Relaxed structures: MgI2 on CdPSe3

In the stack, the two sheets are strained by up to about 3% to share a cell.

The stack (Cd8I18Mg9P8Se24), relaxed in r2SCAN+rVV10:
67
Lattice="12.7615 0 0 -6.3807 11.0518 0 0 0 24.6853" pbc="T T F"
Se -1.007 1.867 6.972
Se 5.375 1.867 6.969
Se 2.075 3.718 6.969
Se 8.457 3.723 6.97
Se -1.07 5.463 6.968
Se 5.31 5.463 6.97
Se -4.196 7.395 6.97
Se 2.185 7.393 6.968
Se -1.113 9.246 6.968
Se 5.266 9.246 6.972
Se -4.258 10.99 6.971
Se 2.122 10.988 6.97
P -0.001 3.684 7.634
P 6.38 3.684 7.633
P -3.188 9.21 7.634
P 3.19 9.208 7.636
Cd 3.191 1.841 8.72
Cd 9.573 1.843 8.719
Cd 0 7.368 8.716
Cd 6.38 7.367 8.719
Cd 0 0.001 8.83
Cd -3.19 5.525 8.829
Cd 3.192 5.526 8.829
Cd -0.001 11.051 8.829
P -0.001 3.685 9.915
P 6.38 3.685 9.913
P -3.185 9.209 9.914
P 3.188 9.207 9.918
Se 1.065 1.906 10.586
Se 7.46 1.909 10.569
Se 4.304 3.637 10.58
Se -2.074 3.651 10.591
Se 1.015 5.503 10.563
Se 7.38 5.503 10.582
Se -2.124 7.422 10.576
Se 4.26 7.429 10.591
Se -5.261 9.177 10.575
Se 1.107 9.175 10.577
Se -2.182 11.025 10.588
Se 4.195 11.021 10.589
I 2.444 1.397 14.358
I 6.681 1.393 14.365
I 10.946 1.403 14.36
I 0.304 5.075 14.375
I 4.565 5.087 14.359
I 8.821 5.079 14.36
I -1.815 8.776 14.364
I 2.444 8.765 14.364
I 6.682 8.762 14.368
Mg 0.316 0.164 16.008
Mg 4.567 0.194 16.01
Mg 8.806 0.17 16.01
Mg 2.447 3.85 16.019
Mg 6.675 3.842 16.009
Mg -1.819 3.86 16.006
Mg -3.942 7.538 16.007
Mg 0.302 7.539 16.006
Mg 4.572 7.538 16.01
I 0.312 2.624 17.653
I 4.564 2.627 17.661
I 8.815 2.626 17.651
I -1.817 6.312 17.654
I 2.437 6.309 17.652
I 6.693 6.306 17.652
I -3.942 9.995 17.651
I 0.309 9.994 17.654
I 4.563 9.996 17.653
